Relaxed surfaces of Nb4MoMn (P4/mmm)

Miller indices refer to the conventional cell with roughly a = 3.2 Å, c = 9.6 Å. A slab's termination, or an adsorbate's site, needn't be the most stable one. Unless it was free, the lattice is the bulk crystal's, which may come from another functional.

A (103) slab (5 Mn, 5 Mo and 20 Nb atoms), relaxed in r2SCAN:
30
Lattice="3.1746 0 0 0 13.6215 0 0 0 24.0478" pbc="T T F"
Nb 1.587 11.527 7.438
Nb 0 4.361 7.503
Nb 1.587 7.014 7.506
Mo 0 9.369 7.527
Nb 0 0.252 7.595
Mn 1.587 2.298 7.855
Mo 0 7.005 9.65
Nb 1.587 9.295 9.683
Mn 1.587 0.111 9.8
Nb 0 2.281 9.788
Nb 1.587 4.706 9.761
Nb 0 11.648 9.81
Nb 1.587 7.012 11.918
Nb 0 0.069 12.005
Mo 0 4.743 12.024
Nb 0 9.417 12.043
Mn 1.587 11.554 12.024
Nb 1.587 2.473 12.13
Mn 1.587 9.374 14.248
Nb 0 11.459 14.238
Nb 1.587 4.779 14.287
Nb 0 7.205 14.26
Nb 1.587 0.19 14.365
Mo 0 2.48 14.397
Mn 1.587 7.188 16.193
Mo 0 0.117 16.521
Nb 1.587 2.471 16.542
Nb 0 5.125 16.545
Nb 0 9.234 16.452
Nb 1.587 11.58 16.61

A (110) slab (5 Mn, 5 Mo and 20 Nb atoms), relaxed in r2SCAN:
30
Lattice="4.4896 0 0 0 9.7385 0 0 0 23.7593" pbc="T T F"
Mo 0 0 7.395
Nb 2.245 1.571 7.389
Nb 2.245 8.168 7.389
Nb 0 3.42 7.479
Nb 0 6.319 7.479
Mn 2.245 4.869 7.734
Mo 2.245 0 9.576
Nb 0 1.602 9.603
Nb 0 8.136 9.603
Nb 2.245 3.368 9.655
Mn 0 4.869 9.658
Nb 2.245 6.37 9.655
Mo 0 0 11.88
Nb 2.245 1.577 11.88
Nb 0 3.373 11.88
Mn 2.245 4.869 11.88
Nb 0 6.365 11.88
Nb 2.245 8.162 11.88
Nb 2.245 3.368 14.104
Mn 0 4.869 14.101
Nb 2.245 6.37 14.104
Mo 2.245 0 14.183
Nb 0 1.602 14.156
Nb 0 8.136 14.156
Mn 2.245 4.869 16.025
Nb 0 3.42 16.28
Nb 0 6.319 16.28
Mo 0 0 16.364
Nb 2.245 1.571 16.37
Nb 2.245 8.168 16.37

A (001) slab (2 Mn, 2 Mo and 8 Nb atoms), relaxed in r2SCAN with the first 6 atoms held:
12
Lattice="3.1746 0 0 0 3.1746 0 0 0 32.473" pbc="T T F"
Nb 1.587 1.587 12.15
Mo 0 0 13.747
Nb 1.587 1.587 15.345
Nb 0 0 17.129
Mn 1.587 1.587 18.616
Nb 0 0 20.104
Nb 0 0 7.465
Mn 1.587 1.587 8.816
Nb 0 0 10.35
Nb 1.587 1.587 21.929
Mo 0 0 23.537
Nb 1.587 1.587 25.041

A (102) slab (10 Mn, 10 Mo and 40 Nb atoms), relaxed in r2SCAN:
60
Lattice="3.1746 0 0 0 23.251 0 0 0 28.0768" pbc="T T F"
Mn 1.587 2.928 7.87
Nb 0 1.094 7.994
Nb 1.587 10.425 8.349
Nb 0 12.819 8.277
Nb 1.587 21.987 8.263
Mo 0 8.346 8.747
Mo 0 19.941 8.737
Nb 1.587 6.145 9.083
Nb 1.587 17.726 9.099
Nb 0 15.29 9.529
Nb 0 3.612 9.585
Mn 1.587 1.414 10.161
Mn 1.587 13.089 10.155
Nb 0 10.96 10.638
Nb 0 22.61 10.562
Nb 1.587 20.293 10.916
Nb 1.587 8.667 10.96
Mo 0 6.483 11.308
Mo 0 18.07 11.298
Nb 1.587 4.254 11.826
Nb 1.587 15.867 11.787
Nb 0 1.864 12.206
Nb 0 13.503 12.239
Mn 1.587 22.985 12.729
Mn 1.587 11.385 12.757
Nb 0 20.865 13.209
Nb 0 9.25 13.27
Nb 1.587 6.882 13.579
Nb 1.587 18.497 13.557
Mo 0 4.69 14.038
Mo 0 16.316 14.038
Nb 1.587 2.498 14.498
Nb 1.587 14.134 14.52
Nb 0 0.131 14.807
Nb 0 11.767 14.867
Mn 1.587 9.646 15.347
Mn 1.587 21.246 15.319
Nb 0 19.128 15.837
Nb 0 7.516 15.871
Nb 1.587 5.126 16.251
Nb 1.587 16.765 16.29
Mo 0 2.897 16.768
Mo 0 14.561 16.778
Nb 1.587 0.713 17.117
Nb 1.587 12.338 17.161
Nb 0 21.671 17.438
Nb 0 10.021 17.514
Mn 1.587 7.967 17.916
Mn 1.587 19.542 17.921
Nb 0 5.768 18.492
Nb 0 17.342 18.548
Nb 1.587 3.236 18.993
Nb 1.587 14.906 18.978
Mo 0 1.034 19.329
Mo 0 12.69 19.34
Nb 1.587 22.206 19.728
Nb 1.587 10.645 19.814
Nb 0 19.813 19.799
Nb 0 8.287 20.083
Mn 1.587 6.452 20.207

A (101) slab (5 Mn, 5 Mo and 20 Nb atoms), relaxed in r2SCAN:
30
Lattice="3.1746 0 0 0 10.2429 0 0 0 28.9493" pbc="T T F"
Nb 1.587 1.018 7.501
Nb 0 5.639 7.602
Mo 0 9.45 8.354
Mn 1.587 4.224 8.665
Nb 1.587 7.279 9.334
Nb 0 2.218 9.465
Nb 1.587 0.083 10.406
Nb 0 5.09 10.489
Mo 0 8.298 11.4
Mn 1.587 3.145 11.527
Nb 0 1.254 12.501
Nb 1.587 6.295 12.467
Nb 1.587 9.306 13.438
Nb 0 4.087 13.455
Mn 1.587 2.17 14.475
Mo 0 7.291 14.475
Nb 0 0.253 15.494
Nb 1.587 5.277 15.512
Nb 0 3.085 16.449
Nb 1.587 8.287 16.482
Mn 1.587 1.194 17.422
Mo 0 6.284 17.55
Nb 1.587 4.257 18.543
Nb 0 9.492 18.46
Nb 0 2.122 19.484
Nb 1.587 7.303 19.615
Mn 1.587 0.115 20.285
Mo 0 5.132 20.595
Nb 0 8.944 21.347
Nb 1.587 3.321 21.448

A (111) slab (5 Mn, 5 Mo and 20 Nb atoms), relaxed in r2SCAN with the first 12 atoms held:
30
Lattice="4.4896 0 0 2.2448 9.9939 0 0 0 25.3165" pbc="T T F"
Nb 2.245 1.782 10.696
Mn 4.49 3.232 11.03
Nb 2.245 4.682 11.364
Nb 4.49 6.42 11.765
Mo 2.245 7.977 12.124
Nb 4.49 9.534 12.483
Nb 4.49 1.278 12.883
Mn 2.245 2.728 13.217
Nb 4.49 4.178 13.552
Nb 2.245 5.916 13.952
Mo 4.49 7.473 14.311
Nb 2.245 9.029 14.67
Nb 4.49 7.614 7.531
Mo 2.245 9.13 7.81
Nb 2.245 0.571 8.105
Nb 4.49 2.371 8.62
Mn 2.245 3.684 9.139
Nb 4.49 5.205 9.203
Nb 2.245 6.909 9.46
Mo 4.49 8.507 9.898
Nb 4.49 0.072 10.278
Nb 2.245 0.78 15.025
Mn 4.49 2.243 15.396
Nb 2.245 3.735 15.794
Nb 4.49 5.449 16.145
Mo 2.245 6.987 16.488
Nb 4.49 8.479 16.841
Nb 4.489 0.261 17.136
Mn 2.244 1.701 17.207
Nb 4.489 3.043 17.657

A (112) slab (6 Mn, 6 Mo and 24 Nb atoms), relaxed in r2SCAN:
36
Lattice="4.4896 0 0 0 10.7236 0 0 0 26.3106" pbc="T T F"
Nb 0 6.549 7.548
Nb 0 1.266 7.732
Mo 2.245 7.991 8.096
Mn 2.245 2.487 8.428
Nb 0 9.345 8.7
Nb 0 3.904 8.758
Nb 2.245 5.525 9.307
Nb 2.245 0.257 9.412
Mo 0 6.976 10.042
Mn 0 1.59 10.117
Nb 2.245 8.429 10.713
Nb 2.245 2.943 10.778
Nb 0 4.571 11.489
Nb 0 10.039 11.5
Mo 2.245 6.027 12.111
Mn 2.245 0.658 12.16
Nb 0 2 12.812
Nb 0 7.465 12.765
Nb 2.245 3.644 13.545
Nb 2.245 9.11 13.499
Mo 0 5.082 14.199
Mn 0 10.451 14.151
Nb 2.245 1.07 14.81
Nb 2.245 6.538 14.822
Nb 0 8.166 15.533
Nb 0 2.68 15.598
Mn 2.245 9.519 16.194
Mo 2.245 4.133 16.269
Nb 0 0.128 16.898
Nb 0 5.584 17.003
Nb 2.245 1.764 17.61
Nb 2.245 7.205 17.552
Mn 0 8.622 17.882
Mo 0 3.118 18.215
Nb 2.245 9.843 18.578
Nb 2.245 4.56 18.762

A (213) slab (8 Mn, 8 Mo and 32 Nb atoms), relaxed in r2SCAN:
48
Lattice="7.0987 0 0 -1.4197 10.6292 0 0 0 23.9938" pbc="T T F"
Nb 3.411 2.727 7.544
Nb 4.918 9.983 7.516
Mo 1.362 0.971 7.562
Nb 5.551 5.126 7.606
Nb 2.794 7.951 7.686
Mn 0.755 6.469 7.905
Mo 5.635 1.642 8.694
Nb 0.643 3.414 8.662
Nb 2.797 5.291 8.742
Nb 2.14 10.528 8.679
Nb 0.005 8.644 8.772
Mn 4.939 6.989 8.912
Nb 0.706 0.507 9.984
Mo 2.807 2.254 9.983
Nb 4.957 4.016 10.014
Nb 0.02 5.936 10.07
Mn 2.168 7.614 10.075
Nb 4.267 9.262 10.081
Nb 4.961 1.095 11.313
Mo -0.006 2.841 11.322
Nb 4.237 6.504 11.348
Nb 2.123 4.58 11.382
Mn -0.701 8.168 11.354
Nb 1.416 9.794 11.366
Nb 2.137 1.678 12.612
Nb 1.424 7.093 12.628
Mn 3.541 8.719 12.64
Nb 5.701 10.383 12.646
Mo 4.265 3.417 12.672
Nb 6.397 5.163 12.681
Nb 4.239 0.322 13.924
Nb 5.671 7.625 13.913
Mn 0.672 9.273 13.919
Nb 6.401 2.242 13.98
Mo 1.452 4.004 14.01
Nb 3.553 5.751 14.01
Mn 4.999 9.898 15.082
Nb 2.834 8.243 15.222
Nb 1.462 0.967 15.251
Nb 3.617 2.844 15.331
Mo 5.722 4.616 15.3
Nb 0.7 6.359 15.315
Mn 2.085 10.418 16.089
Nb 0.046 8.937 16.308
Nb 5.807 1.132 16.388
Nb 0.848 3.531 16.45
Mo 2.897 5.287 16.432
Nb 5.02 6.904 16.478

A (116) slab (8 Mn, 8 Mo and 32 Nb atoms), relaxed in r2SCAN:
48
Lattice="4.4896 0 0 0 16.6208 0 0 0 24.2062" pbc="T T F"
Nb 0 3.473 7.547
Nb 0 12.049 7.501
Nb 0 6.545 7.617
Mo 0 9.537 7.619
Mn 0 0.94 7.924
Nb 0 14.855 7.852
Nb 2.245 1.78 8.741
Nb 2.245 4.751 8.742
Mo 2.245 7.593 8.749
Nb 2.245 10.382 8.755
Nb 2.245 13.184 8.906
Mn 2.245 15.729 8.99
Mo 0 5.727 10.027
Nb 0 8.52 10.002
Nb 0 0.07 10.114
Mn 0 14.009 10.147
Nb 0 2.938 10.161
Nb 0 11.361 10.218
Nb 2.245 6.672 11.342
Mo 2.245 3.895 11.416
Nb 2.245 14.846 11.428
Nb 2.245 1.111 11.542
Nb 2.245 9.541 11.507
Mn 2.245 12.189 11.472
Nb 0 4.843 12.664
Mn 0 10.386 12.735
Nb 0 13.035 12.699
Mo 0 2.06 12.79
Nb 0 7.729 12.778
Nb 0 15.904 12.865
Nb 2.245 3.017 14.045
Nb 2.245 11.214 13.988
Nb 2.245 5.885 14.092
Mn 2.245 8.567 14.059
Mo 2.245 0.228 14.179
Nb 2.245 14.056 14.204
Mn 0 6.847 15.216
Nb 0 9.391 15.3
Nb 0 1.203 15.464
Nb 0 4.175 15.465
Nb 0 12.194 15.451
Mo 0 14.983 15.457
Mn 2.245 5.015 16.282
Nb 2.245 7.72 16.354
Mo 2.245 13.038 16.587
Nb 2.245 16.031 16.589
Nb 2.245 2.482 16.659
Nb 2.245 10.526 16.705

A (203) slab (16 Mn, 16 Mo and 64 Nb atoms), relaxed in r2SCAN:
96
Lattice="3.1746 0 0 0 43.3618 0 0 0 26.1878" pbc="T T F"
Nb 1.587 39.667 7.619
Nb 1.587 18.04 7.661
Mn 1.587 3.411 7.846
Nb 0 1.591 8.145
Mo 0 8.685 8.093
Mo 0 30.348 8.136
Nb 0 15.731 8.304
Nb 0 37.368 8.28
Nb 0 23.437 8.462
Nb 1.587 6.741 8.584
Nb 1.587 28.39 8.645
Nb 1.587 42.661 8.707
Nb 1.587 21.075 8.826
Mn 1.587 13.915 9.255
Mn 1.587 35.57 9.251
Nb 0 4.273 9.447
Nb 0 25.993 9.446
Nb 0 11.97 9.471
Mo 0 18.89 9.54
Nb 0 33.64 9.459
Mo 0 40.525 9.498
Nb 1.587 9.565 10.015
Nb 1.587 31.229 10.038
Mn 1.587 2.178 10.285
Mn 1.587 23.912 10.32
Nb 1.587 16.761 10.415
Nb 1.587 38.426 10.393
Mo 0 7.409 10.784
Mo 0 29.055 10.816
Nb 0 0.217 10.96
Nb 0 21.871 11.077
Nb 0 36.136 11.145
Nb 0 14.463 11.153
Nb 1.587 5.238 11.573
Nb 1.587 26.889 11.6
Nb 1.587 41.323 11.648
Mn 1.587 12.436 11.718
Nb 1.587 19.621 11.729
Mn 1.587 34.112 11.718
Nb 0 2.912 12.263
Nb 0 10.459 12.27
Nb 0 24.588 12.346
Nb 0 32.137 12.276
Mo 0 17.498 12.521
Mo 0 39.191 12.495
Nb 1.587 8.121 12.882
Nb 1.587 29.789 12.897
Mn 1.587 0.881 13.07
Mn 1.587 22.576 13.118
Nb 1.587 15.336 13.306
Nb 1.587 37.029 13.29
Mo 0 5.959 13.667
Mo 0 27.628 13.693
Nb 0 42.231 13.841
Nb 0 12.998 13.918
Nb 0 20.544 13.925
Nb 0 34.681 13.911
Nb 1.587 3.836 14.459
Mn 1.587 11.021 14.47
Nb 1.587 25.496 14.54
Mn 1.587 32.707 14.47
Nb 1.587 18.219 14.615
Nb 1.587 39.929 14.588
Nb 0 8.993 15.035
Nb 0 30.683 15.043
Nb 0 1.585 15.111
Nb 0 23.239 15.228
Mo 0 16.048 15.403
Mo 0 37.763 15.372
Nb 1.587 6.696 15.772
Nb 1.587 28.393 15.794
Mn 1.587 21.279 15.902
Mn 1.587 42.906 15.868
Nb 1.587 35.59 16.15
Nb 1.587 13.891 16.173
Mo 0 4.567 16.648
Nb 0 11.487 16.716
Nb 0 19.184 16.741
Mo 0 26.293 16.69
Nb 0 33.179 16.729
Nb 0 40.826 16.742
Mn 1.587 9.542 16.933
Mn 1.587 31.248 16.937
Nb 1.587 2.382 17.362
Nb 1.587 24.157 17.481
Nb 1.587 38.429 17.542
Nb 1.587 16.716 17.604
Nb 0 0.019 17.726
Nb 0 7.725 17.883
Nb 0 29.45 17.908
Nb 0 21.866 18.043
Mo 0 14.772 18.095
Mo 0 36.471 18.052
Mn 1.587 20.045 18.342
Nb 1.587 5.417 18.526
Nb 1.587 27.152 18.568

A (113) slab (12 Mn, 12 Mo and 48 Nb atoms), relaxed in r2SCAN:
72
Lattice="8.9793 0 0 2.2448 11.8402 0 0 0 25.8581" pbc="T T F"
Nb 2.2 6.682 7.614
Nb 6.773 6.679 7.602
Mn 8.979 2.708 8.05
Mo 4.501 8.042 8.349
Nb 2.261 3.769 8.39
Nb 6.718 3.757 8.387
Mo 8.974 8.096 8.351
Nb 8.972 0.272 8.535
Nb 4.492 0.387 8.647
Nb 6.732 9.342 9.134
Nb 8.976 5.364 9.155
Nb 4.491 5.452 9.171
Nb 2.249 9.323 9.153
Mn 2.207 1.44 9.476
Mn 6.771 1.442 9.48
Nb 4.488 2.705 10.147
Mo 6.751 6.743 10.107
Mo 2.226 6.755 10.115
Nb 4.495 10.826 10.103
Nb 8.97 10.825 10.105
Nb 8.979 2.669 10.29
Mn 4.489 0.168 11.048
Nb 4.502 8.093 10.988
Nb 8.968 8.091 10.991
Mn 8.978 0.131 11.077
Nb 2.256 4.133 11.139
Nb 6.723 4.133 11.14
Nb 2.264 1.352 12.02
Nb 6.713 1.35 12.023
Mo 4.491 5.474 11.963
Mo 8.976 5.462 11.973
Nb 2.244 9.554 12.005
Nb 6.736 9.555 12
Nb 2.248 6.801 12.825
Nb 6.733 6.799 12.847
Mn 4.504 10.738 12.928
Mn 8.965 10.738 12.93
Nb 4.491 2.837 13.011
Nb 8.976 2.835 13.033
Nb 4.511 8.286 13.836
Nb 8.96 8.284 13.838
Nb 4.488 0.081 13.858
Nb 8.98 0.082 13.853
Mo 2.248 4.174 13.885
Mo 6.733 4.161 13.895
Nb 4.501 5.502 14.718
Nb 8.968 5.502 14.719
Mn 2.246 9.505 14.781
Mn 6.735 9.467 14.81
Nb 2.257 1.545 14.867
Nb 6.722 1.543 14.87
Nb 2.245 6.967 15.569
Mo 8.998 2.881 15.743
Nb 6.736 6.931 15.711
Mo 4.473 2.893 15.751
Nb 8.973 10.65 15.755
Nb 4.498 10.651 15.753
Mn 4.453 8.193 16.379
Mn 9.017 8.195 16.382
Nb 4.492 0.294 16.724
Nb 8.976 0.313 16.705
Nb 6.733 4.184 16.687
Nb 2.249 4.272 16.703
Nb 6.732 9.249 17.211
Nb 2.252 9.364 17.323
Mo 2.25 1.539 17.507
Mo 6.723 1.594 17.509
Nb 4.507 5.879 17.471
Nb 8.963 5.867 17.468
Mn 2.245 6.927 17.808
Nb 9.024 2.953 18.244
Nb 4.451 2.956 18.256

A (210) slab (16 Mn, 16 Mo and 64 Nb atoms), relaxed in r2SCAN:
96
Lattice="9.7385 0 0 0 14.1975 0 0 0 26.138" pbc="T T F"
Nb 1.565 0.604 7.547
Nb 8.173 0.604 7.547
Mn 4.869 0.353 7.851
Mo 0 12.805 8.139
Mo 0 5.522 8.178
Nb 3.403 12.759 8.217
Nb 6.335 12.759 8.217
Nb 3.454 5.683 8.341
Nb 6.285 5.683 8.341
Nb 1.557 3.591 8.727
Nb 8.182 3.591 8.727
Nb 1.549 10.646 8.809
Nb 8.19 10.646 8.809
Mn 4.869 3.787 9.028
Mn 4.869 10.749 9.134
Mo 0 8.642 9.427
Mo 0 1.418 9.45
Nb 3.368 1.419 9.519
Nb 6.371 1.419 9.519
Nb 3.408 8.598 9.512
Nb 6.331 8.598 9.512
Nb 1.586 6.413 10.143
Nb 8.153 6.413 10.143
Mn 4.869 6.435 10.245
Nb 1.602 13.478 10.255
Nb 8.136 13.478 10.255
Mn 4.869 13.472 10.354
Mo 0 4.268 10.897
Mo 0 11.342 10.943
Nb 3.365 4.274 10.96
Nb 6.373 4.274 10.96
Nb 3.363 11.351 10.998
Nb 6.376 11.351 10.998
Nb 1.593 2.142 11.646
Nb 8.145 2.142 11.646
Nb 1.598 9.239 11.621
Nb 8.141 9.239 11.621
Mn 4.869 2.111 11.684
Mn 4.869 9.224 11.665
Mo 0 7.13 12.306
Nb 3.37 7.121 12.343
Nb 6.369 7.121 12.343
Mo 0 0.002 12.376
Nb 3.375 0.007 12.381
Nb 6.364 0.007 12.381
Nb 1.583 4.986 13.033
Mn 4.869 4.987 13.033
Nb 8.155 4.986 13.033
Nb 1.583 12.051 13.105
Mn 4.869 12.05 13.105
Nb 8.155 12.051 13.105
Mo 0 2.837 13.762
Nb 3.375 2.833 13.757
Nb 6.364 2.833 13.757
Mo 0 9.907 13.832
Nb 3.37 9.916 13.795
Nb 6.369 9.916 13.795
Nb 1.593 0.697 14.492
Mn 4.869 0.728 14.454
Nb 8.145 0.697 14.492
Nb 1.598 7.798 14.517
Mn 4.869 7.813 14.473
Nb 8.141 7.798 14.517
Nb 3.363 5.686 15.14
Nb 6.376 5.686 15.14
Mo 0 5.695 15.195
Mo 0 12.769 15.241
Nb 3.365 12.763 15.178
Nb 6.373 12.763 15.178
Mn 4.869 3.565 15.784
Nb 1.602 3.559 15.883
Nb 8.136 3.559 15.883
Mn 4.869 10.602 15.893
Nb 1.586 10.624 15.995
Nb 8.153 10.624 15.995
Nb 3.368 1.42 16.619
Nb 6.371 1.42 16.619
Nb 3.408 8.439 16.626
Nb 6.331 8.439 16.626
Mo 0 1.421 16.688
Mo 0 8.394 16.711
Mn 4.869 6.288 17.004
Mn 4.869 13.25 17.11
Nb 1.549 6.391 17.329
Nb 8.19 6.391 17.329
Nb 1.557 13.446 17.411
Nb 8.182 13.446 17.411
Nb 3.454 11.354 17.797
Nb 6.285 11.354 17.797
Nb 3.403 4.278 17.921
Nb 6.335 4.278 17.921
Mo 0 4.232 17.999
Mo 0 11.514 17.96
Mn 4.869 2.486 18.287
Nb 1.565 2.235 18.591
Nb 8.173 2.235 18.591
